Relaxed structures from a DFT study of the CsCl-type IrAl(110) / 4 atomic planes of hcp Ru(0001) / CsCl-type IrAl(110) junction

They can include metastable forms and reference structures, such as a clean host or a free molecule. Learned potentials proposed many of the starting structures, and made any amorphous part.

The stack (50 Al, 50 Ir and 40 Ru atoms), relaxed in r2SCAN under constraints:
140
Lattice="5.2596 0 0 1.603 12.051 0 0 0 41" pbc="T T F"
Ir 1.738 1.205 6.5
Al 4.368 1.205 6.5
Al 2.585 3.615 6.5
Ir 5.215 3.615 6.5
Al 0.801 6.025 6.5
Ir 3.431 6.025 6.5
Ir 1.648 8.436 6.5
Al 4.278 8.436 6.5
Al 2.495 10.846 6.5
Ir 5.124 10.846 6.5
Ir 0 0 8.616
Al 2.63 0 8.616
Al 0.847 2.41 8.616
Ir 3.476 2.41 8.616
Ir 1.693 4.82 8.616
Al 4.323 4.82 8.616
Al 2.54 7.231 8.616
Ir 5.169 7.231 8.616
Ir 3.386 9.641 8.616
Al 6.016 9.641 8.616
Ir 1.739 1.203 10.734
Al 4.368 1.201 10.73
Al 2.591 3.607 10.713
Ir 5.22 3.611 10.723
Al 0.805 6.025 10.706
Ir 3.434 6.024 10.711
Ir 1.643 8.439 10.72
Al 4.273 8.443 10.712
Ir 5.119 10.849 10.733
Al 2.488 10.851 10.729
Ir 5.252 0.002 12.84
Ir 3.475 2.413 12.828
Ir 1.706 4.821 12.796
Al 4.328 4.816 12.824
Al 2.546 7.231 12.821
Ir 5.168 7.227 12.789
Ir 3.381 9.637 12.82
Al 2.62 0.002 12.894
Al 0.841 2.405 12.858
Al 6.015 9.647 12.86
Ir 1.714 1.241 14.93
Ir 5.233 3.665 14.899
Al 0.824 6.018 14.949
Ir 3.451 6.027 14.899
Ir 1.639 8.379 14.892
Ir 5.123 10.816 14.925
Al 2.611 3.622 15.024
Al 4.263 8.431 14.998
Al 2.491 10.831 15.034
Al 4.34 1.22 15.05
Ru 1.43 4.748 17.122
Ru 5.409 7.253 17.09
Ru 5.362 2.36 17.246
Ru 4.069 4.743 17.214
Ru 2.756 7.247 17.216
Ru 1.345 0.001 17.314
Ru 2.701 2.284 17.272
Ru 1.516 9.62 17.256
Ru 4.168 9.71 17.269
Ru 5.565 11.969 17.325
Ru 1.472 6.367 19.246
Ru 5.382 3.936 19.304
Ru 2.755 3.953 19.284
Ru 4.102 6.338 19.271
Ru 2.851 8.764 19.331
Ru 5.48 8.773 19.309
Ru 1.393 1.534 19.394
Ru 4.036 1.555 19.37
Ru 1.624 11.195 19.387
Ru 4.249 11.197 19.403
Ru 1.443 4.773 21.381
Ru 4.059 4.752 21.406
Ru 2.813 7.162 21.386
Ru 5.448 7.161 21.37
Ru 1.587 9.593 21.442
Ru 2.713 2.371 21.471
Ru 5.34 2.354 21.492
Ru 4.218 9.585 21.463
Ru 2.966 11.991 21.527
Ru 5.595 12.02 21.502
Ru 4.132 6.39 23.449
Ru 2.733 3.947 23.529
Ru 5.394 4.023 23.504
Ru 1.49 6.307 23.46
Ru 5.53 8.648 23.503
Ru 2.922 8.738 23.517
Ru 4.026 1.563 23.561
Ru 1.683 11.11 23.557
Ru 1.404 1.557 23.655
Ru 4.288 11.102 23.681
Al 3.762 5.086 25.724
Al 1.956 7.526 25.74
Al 2.021 0.288 25.826
Al 5.491 2.685 25.751
Ir 1.13 5.064 25.845
Ir 4.584 7.54 25.849
Al 5.443 9.927 25.775
Ir 4.653 0.281 25.875
Ir 2.87 2.642 25.876
Ir 2.807 9.978 25.882
Al 2.003 3.901 27.917
Ir 4.628 3.893 27.947
Ir 2.852 6.305 27.934
Al 5.483 6.304 27.881
Al 3.692 8.711 27.913
Ir 1.137 1.485 27.979
Al 3.775 1.491 27.95
Ir 6.325 8.72 27.954
Al 1.901 11.126 27.953
Ir 4.539 11.13 27.985
Ir 1.104 5.103 30.041
Al 3.735 5.106 30.045
Al 1.958 7.506 30.046
Ir 4.588 7.509 30.042
Al 2.039 0.282 30.068
Ir 4.67 0.282 30.063
Ir 2.883 2.695 30.052
Al 5.512 2.699 30.062
Ir 2.803 9.918 30.055
Al 5.434 9.915 30.062
Ir 1.151 1.486 32.158
Al 3.781 1.486 32.158
Al 1.997 3.896 32.158
Ir 4.627 3.896 32.158
Ir 2.844 6.306 32.158
Al 5.474 6.306 32.158
Al 3.69 8.717 32.158
Ir 6.32 8.717 32.158
Al 1.907 11.127 32.158
Ir 4.537 11.127 32.158
Al 2.042 0.281 34.275
Ir 4.672 0.281 34.275
Ir 2.889 2.691 34.275
Al 5.519 2.691 34.275
Ir 1.106 5.101 34.275
Al 3.735 5.101 34.275
Al 1.952 7.511 34.275
Ir 4.582 7.511 34.275
Ir 2.799 9.922 34.275
Al 5.429 9.922 34.275

The stack (50 Al, 50 Ir and 40 Ru atoms), relaxed in r2SCAN under constraints:
140
Lattice="5.2596 0 0 1.603 12.051 0 0 0 41" pbc="T T F"
Ir 1.738 1.205 6.5
Al 4.368 1.205 6.5
Al 2.585 3.615 6.5
Ir 5.215 3.615 6.5
Al 0.801 6.025 6.5
Ir 3.431 6.025 6.5
Ir 1.648 8.436 6.5
Al 4.278 8.436 6.5
Al 2.495 10.846 6.5
Ir 5.124 10.846 6.5
Ir 0 0 8.616
Al 2.63 0 8.616
Al 0.847 2.41 8.616
Ir 3.476 2.41 8.616
Ir 1.693 4.82 8.616
Al 4.323 4.82 8.616
Al 2.54 7.231 8.616
Ir 5.169 7.231 8.616
Ir 3.386 9.641 8.616
Al 6.016 9.641 8.616
Ir 1.741 1.202 10.713
Al 4.373 1.202 10.707
Al 2.581 3.62 10.71
Ir 5.213 3.618 10.716
Ir 3.423 6.03 10.731
Al 6.053 6.033 10.725
Ir 1.647 8.435 10.737
Al 4.276 8.434 10.734
Al 2.5 10.837 10.717
Ir 5.13 10.841 10.727
Ir 0.013 0.001 12.806
Al 0.855 2.408 12.819
Ir 3.479 2.407 12.783
Ir 1.685 4.818 12.812
Al 4.322 4.826 12.844
Ir 5.161 7.23 12.839
Ir 3.381 9.646 12.836
Al 4.237 12.046 12.83
Al 2.53 7.236 12.895
Al 6.006 9.638 12.873
Ir 1.779 1.225 14.898
Ir 5.194 3.563 14.885
Ir 3.435 5.98 14.919
Ir 1.623 8.461 14.936
Ir 5.128 10.901 14.912
Al 4.415 1.191 14.963
Al 2.558 3.617 14.981
Al 0.803 6.007 15.032
Al 4.248 8.447 15.046
Al 2.502 10.864 15.047
Ru 3.582 2.402 17.056
Ru 0.934 2.397 17.208
Ru 4.937 4.815 17.227
Ru 2.338 4.899 17.234
Ru 6.461 11.95 17.181
Ru 3.853 11.973 17.227
Ru 3.726 7.167 17.316
Ru 1.104 7.253 17.318
Ru 2.485 9.523 17.303
Ru 5.143 9.602 17.268
Ru 4.904 1.543 19.25
Ru 2.274 1.518 19.273
Ru 1.014 3.928 19.297
Ru 3.647 3.946 19.277
Ru 2.539 11.189 19.321
Ru 5.164 11.166 19.342
Ru 2.412 6.379 19.376
Ru 5.044 6.369 19.372
Ru 1.175 8.781 19.413
Ru 3.817 8.792 19.387
Ru 0.968 2.332 21.386
Ru 3.61 2.342 21.361
Ru 2.375 4.746 21.402
Ru 5.003 4.757 21.405
Ru 3.848 11.985 21.449
Ru 6.484 12.009 21.428
Ru 1.138 7.178 21.501
Ru 3.771 7.197 21.481
Ru 2.51 9.606 21.5
Ru 5.14 9.581 21.523
Ru 4.902 1.52 23.504
Ru 2.299 1.599 23.468
Ru 3.684 3.868 23.457
Ru 1.062 3.955 23.461
Ru 2.448 6.225 23.547
Ru 5.109 6.307 23.549
Ru 2.534 11.201 23.547
Ru 3.849 8.734 23.566
Ru 5.187 11.229 23.585
Ru 1.201 8.725 23.72
Al 2.264 0.26 25.726
Al 0.515 2.679 25.73
Al 3.96 5.118 25.743
Ir 3.139 2.666 25.839
Al 2.205 7.507 25.797
Al 5.606 9.934 25.808
Ir 4.897 0.223 25.861
Ir 1.328 5.147 25.857
Ir 4.83 7.56 25.889
Ir 2.983 9.896 25.877
Ir 1.384 1.479 27.937
Al 4.018 1.486 27.899
Al 2.233 3.889 27.88
Ir 4.862 3.895 27.936
Al 5.702 6.299 27.932
Al 2.13 11.13 27.943
Ir 3.078 6.307 27.963
Ir 1.284 8.718 27.991
Al 3.909 8.717 27.956
Ir 4.751 11.124 27.967
Ir 4.895 0.284 30.046
Al 0.49 2.691 30.04
Ir 3.118 2.69 30.038
Ir 1.342 5.096 30.044
Al 2.265 0.288 30.056
Al 3.971 5.092 30.05
Al 2.183 7.505 30.065
Ir 4.811 7.507 30.059
Ir 3.024 9.924 30.061
Al 5.652 9.924 30.067
Ir 1.38 1.485 32.158
Al 4.009 1.485 32.158
Al 2.226 3.895 32.158
Ir 4.856 3.895 32.158
Ir 3.073 6.305 32.158
Al 5.702 6.305 32.158
Ir 1.289 8.715 32.158
Al 3.919 8.715 32.158
Al 2.136 11.126 32.158
Ir 4.766 11.126 32.158
Al 2.271 0.28 34.274
Ir 4.901 0.28 34.274
Al 0.488 2.69 34.274
Ir 3.118 2.69 34.274
Ir 1.334 5.1 34.274
Al 3.964 5.1 34.274
Al 2.181 7.51 34.274
Ir 4.811 7.51 34.274
Ir 3.028 9.921 34.274
Al 5.657 9.921 34.274

The stack (50 Al, 50 Ir and 40 Ru atoms), relaxed in r2SCAN under constraints:
140
Lattice="5.2596 0 0 1.603 12.051 0 0 0 41" pbc="T T F"
Ir 1.738 1.205 6.5
Al 4.368 1.205 6.5
Al 2.585 3.615 6.5
Ir 5.215 3.615 6.5
Al 0.801 6.025 6.5
Ir 3.431 6.025 6.5
Ir 1.648 8.436 6.5
Al 4.278 8.436 6.5
Al 2.495 10.846 6.5
Ir 5.124 10.846 6.5
Ir 0 0 8.616
Al 2.63 0 8.616
Al 0.847 2.41 8.616
Ir 3.476 2.41 8.616
Ir 1.693 4.82 8.616
Al 4.323 4.82 8.616
Al 2.54 7.231 8.616
Ir 5.169 7.231 8.616
Ir 3.386 9.641 8.616
Al 6.016 9.641 8.616
Ir 1.74 1.205 10.737
Al 4.371 1.205 10.734
Al 2.592 3.607 10.723
Ir 5.222 3.611 10.73
Al 0.804 6.022 10.709
Ir 3.432 6.024 10.715
Ir 1.644 8.44 10.716
Al 4.272 8.44 10.709
Ir 5.119 10.85 10.73
Al 2.49 10.854 10.721
Ir 3.484 2.411 12.838
Ir 1.702 4.825 12.809
Al 4.322 4.817 12.839
Al 2.531 7.235 12.822
Ir 5.165 7.234 12.787
Ir 3.376 9.639 12.814
Al 6.014 9.646 12.838
Ir 1.609 12.045 12.841
Al 2.64 0.001 12.883
Al 0.854 2.404 12.891
Ir 1.755 1.189 14.936
Ir 5.213 3.67 14.912
Ir 3.449 6.075 14.892
Ir 1.607 8.408 14.907
Ir 5.128 10.787 14.922
Al 4.39 1.196 15.043
Al 2.587 3.634 15.029
Al 0.822 6.027 14.973
Al 4.231 8.448 14.981
Al 2.498 10.823 15.055
Ru 5.135 7.253 17.069
Ru 1.132 4.748 17.205
Ru 3.796 4.823 17.22
Ru 2.518 7.264 17.224
Ru 3.861 9.742 17.216
Ru 6.463 9.715 17.242
Ru 3.585 0.021 17.283
Ru 0.974 0.101 17.316
Ru 2.372 2.374 17.31
Ru 5.009 2.461 17.293
Ru 1.06 3.27 19.349
Ru 3.694 3.29 19.344
Ru 2.458 5.719 19.291
Ru 5.086 5.7 19.272
Ru 1.18 8.123 19.304
Ru 3.812 8.091 19.28
Ru 2.517 10.491 19.349
Ru 2.286 0.849 19.403
Ru 4.908 0.844 19.388
Ru 5.153 10.511 19.375
Ru 2.339 2.472 21.44
Ru 4.964 2.453 21.444
Ru 1.114 4.896 21.382
Ru 3.752 4.899 21.396
Ru 2.489 7.304 21.432
Ru 5.111 7.285 21.406
Ru 0.943 0.025 21.495
Ru 3.575 0.044 21.513
Ru 3.826 9.673 21.477
Ru 6.453 9.705 21.501
Ru 3.648 3.285 23.495
Ru 1.027 3.373 23.476
Ru 2.427 5.645 23.466
Ru 5.074 5.726 23.497
Ru 3.802 8.082 23.541
Ru 4.863 0.923 23.565
Ru 2.269 0.994 23.588
Ru 1.144 8.051 23.56
Ru 2.49 10.526 23.559
Ru 5.132 10.538 23.714
Al 4.299 4.545 25.742
Al 2.53 6.972 25.728
Al 0.84 2.109 25.756
Ir 1.674 4.55 25.848
Al 6.059 9.347 25.799
Al 4.209 11.767 25.814
Ir 3.473 2.071 25.874
Ir 5.16 7.007 25.86
Ir 3.423 9.389 25.877
Ir 1.582 11.721 25.891
Al 4.365 0.925 27.947
Al 2.573 3.339 27.895
Ir 5.203 3.331 27.947
Al 0.787 5.742 27.899
Ir 3.421 5.749 27.943
Al 4.274 8.148 27.944
Ir 1.725 0.918 27.976
Ir 1.653 8.155 27.969
Al 2.499 10.558 27.962
Ir 5.126 10.56 27.997
Ir 1.686 4.539 30.047
Al 4.315 4.538 30.05
Al 0.835 2.136 30.062
Ir 3.464 2.132 30.055
Al 2.54 6.94 30.062
Ir 5.17 6.944 30.053
Ir 3.386 9.354 30.068
Al 6.017 9.353 30.075
Ir 1.598 11.77 30.069
Al 4.227 11.772 30.075
Ir 1.734 0.922 32.168
Al 4.363 0.922 32.168
Al 2.58 3.333 32.168
Ir 5.21 3.333 32.168
Al 0.797 5.743 32.168
Ir 3.427 5.743 32.168
Ir 1.643 8.153 32.168
Al 4.273 8.153 32.168
Al 2.49 10.563 32.168
Ir 5.12 10.563 32.168
Al 0.842 2.127 34.284
Ir 3.472 2.127 34.284
Ir 1.688 4.538 34.284
Al 4.318 4.538 34.284
Al 2.535 6.948 34.284
Ir 5.165 6.948 34.284
Ir 3.382 9.358 34.284
Al 6.011 9.358 34.284
Ir 1.598 11.768 34.284
Al 4.228 11.768 34.284

One of the parted halves (25 Al, 25 Ir and 40 Ru atoms), relaxed in r2SCAN with the first 20 atoms held:
90
Lattice="5.2596 0 0 1.603 12.051 0 0 0 41" pbc="T T F"
Ir 1.738 1.205 6.5
Al 4.368 1.205 6.5
Al 2.585 3.615 6.5
Ir 5.215 3.615 6.5
Al 0.801 6.025 6.5
Ir 3.431 6.025 6.5
Ir 1.648 8.436 6.5
Al 4.278 8.436 6.5
Al 2.495 10.846 6.5
Ir 5.124 10.846 6.5
Ir 0 0 8.616
Al 2.63 0 8.616
Al 0.847 2.41 8.616
Ir 3.476 2.41 8.616
Ir 1.693 4.82 8.616
Al 4.323 4.82 8.616
Al 2.54 7.231 8.616
Ir 5.169 7.231 8.616
Ir 3.386 9.641 8.616
Al 6.016 9.641 8.616
Ir 1.745 1.201 10.723
Al 4.375 1.197 10.714
Al 2.588 3.614 10.707
Ir 5.218 3.614 10.712
Ir 3.427 6.028 10.721
Al 6.056 6.032 10.713
Ir 1.642 8.437 10.734
Al 4.272 8.44 10.73
Al 2.495 10.841 10.73
Ir 5.126 10.843 10.734
Ir 5.259 0.003 12.827
Al 0.852 2.404 12.826
Ir 3.491 2.412 12.797
Ir 1.691 4.814 12.792
Al 4.33 4.819 12.823
Ir 5.164 7.224 12.822
Ir 3.38 9.64 12.84
Al 2.541 7.234 12.861
Al 6.009 9.641 12.896
Al 4.227 12.046 12.859
Ir 1.758 1.255 14.899
Ir 5.229 3.612 14.905
Ir 3.422 5.962 14.895
Ir 1.652 8.397 14.926
Ir 5.104 10.883 14.926
Al 4.396 1.211 15.029
Al 2.602 3.606 14.958
Al 6.044 6.016 15.007
Al 4.279 8.421 15.037
Al 2.471 10.862 15.053
Ru 3.223 2.343 17.13
Ru 1.939 4.842 17.107
Ru 0.606 2.345 17.229
Ru 4.55 4.831 17.225
Ru 3.299 7.207 17.244
Ru 3.494 12.013 17.248
Ru 5.952 7.298 17.274
Ru 2.089 9.559 17.314
Ru 4.726 9.651 17.312
Ru 6.093 11.932 17.269
Ru 1.92 1.545 19.32
Ru 4.548 1.557 19.294
Ru 0.639 3.946 19.294
Ru 3.261 3.967 19.266
Ru 1.999 6.367 19.313
Ru 4.632 6.357 19.329
Ru 3.401 8.781 19.372
Ru 6.025 8.792 19.386
Ru 2.164 11.202 19.359
Ru 4.785 11.199 19.386
Ru 0.608 2.366 21.444
Ru 3.239 2.383 21.44
Ru 1.974 4.782 21.432
Ru 4.6 4.769 21.434
Ru 3.346 7.183 21.46
Ru 5.978 7.188 21.465
Ru 2.103 9.609 21.495
Ru 4.728 9.606 21.492
Ru 3.477 12.021 21.48
Ru 6.109 12.026 21.485
Ru 1.92 1.54 23.508
Ru 4.546 1.54 23.511
Ru 0.657 3.934 23.487
Ru 3.283 3.947 23.495
Ru 2.03 6.343 23.511
Ru 4.656 6.329 23.5
Ru 3.409 8.744 23.53
Ru 6.038 8.753 23.533
Ru 2.157 11.174 23.538
Ru 4.782 11.175 23.536

One of the parted halves (25 Al and 25 Ir atoms), relaxed in r2SCAN with the first 20 atoms held:
50
Lattice="5.2596 0 0 1.603 12.051 0 0 0 41" pbc="T T F"
Ir 1.38 1.485 32.158
Al 4.009 1.485 32.158
Al 2.226 3.895 32.158
Ir 4.856 3.895 32.158
Ir 3.073 6.305 32.158
Al 5.702 6.305 32.158
Ir 1.289 8.715 32.158
Al 3.919 8.715 32.158
Al 2.136 11.126 32.158
Ir 4.766 11.126 32.158
Al 2.271 0.28 34.274
Ir 4.901 0.28 34.274
Al 0.488 2.69 34.274
Ir 3.118 2.69 34.274
Ir 1.334 5.1 34.274
Al 3.964 5.1 34.274
Al 2.181 7.51 34.274
Ir 4.811 7.51 34.274
Ir 3.028 9.921 34.274
Al 5.657 9.921 34.274
Al 2.268 0.278 25.693
Al 0.486 2.688 25.692
Al 3.962 5.099 25.693
Al 2.177 7.508 25.692
Al 5.656 9.919 25.692
Ir 4.899 0.279 25.914
Ir 3.116 2.688 25.915
Ir 1.332 5.098 25.915
Ir 4.807 7.51 25.914
Ir 3.026 9.918 25.914
Al 4.007 1.483 27.899
Al 2.224 3.893 27.899
Al 5.7 6.304 27.898
Al 3.917 8.714 27.899
Al 2.134 11.124 27.898
Ir 1.378 1.483 27.986
Ir 4.854 3.893 27.986
Ir 3.07 6.304 27.986
Ir 1.287 8.714 27.986
Ir 4.764 11.124 27.986
Al 2.27 0.279 30.051
Ir 4.9 0.279 30.055
Al 0.487 2.689 30.051
Ir 3.117 2.689 30.055
Ir 1.333 5.099 30.055
Al 3.963 5.099 30.051
Al 2.18 7.51 30.051
Ir 4.81 7.51 30.055
Ir 3.027 9.92 30.055
Al 5.657 9.92 30.051
